Relaxed point defects in RuSi2 (Cmce)

Each is one defect in a periodic cell, named by the atoms that it adds and removes. Nearby atoms may have rearranged, and its site needn't be the most stable one. Unless it was free, the lattice is the bulk crystal's, which may come from another functional.

One interstitial Ne atom (NeRu8Si16), relaxed in r2SCAN with the lattice free:
25
Lattice="5.1635 4.0681 -0.0436 -5.1634 4.0679 0.0437 -0.0702 8.1361 8.237" pbc="T T T"
Si -1.217 5.871 0.305
Si 1.338 5.88 0.407
Ru 5.069 5.617 1.467
Si 1.25 3.726 1.824
Si -1.32 3.607 1.857
Ne -2.615 5.772 2.069
Si 1.25 7.675 2.235
Si -1.32 7.795 2.267
Ru 0.024 5.617 2.581
Si -1.409 9.948 3.685
Si 1.146 9.939 3.786
Ru -2.994 8.124 4.144
Ru 2.866 8.098 4.114
Si -1.356 6.31 4.548
Si 1.262 6.301 4.553
Ru -0.093 10.66 5.661
Si -1.389 8.52 5.981
Si 1.242 8.531 5.956
Si 1.248 12.588 6.348
Si -1.382 12.599 6.373
Ru -5.211 10.66 6.711
Si -1.403 10.369 7.775
Si 1.216 10.378 7.781
Ru -3.007 12.166 8.215
Ru 2.853 12.192 8.185
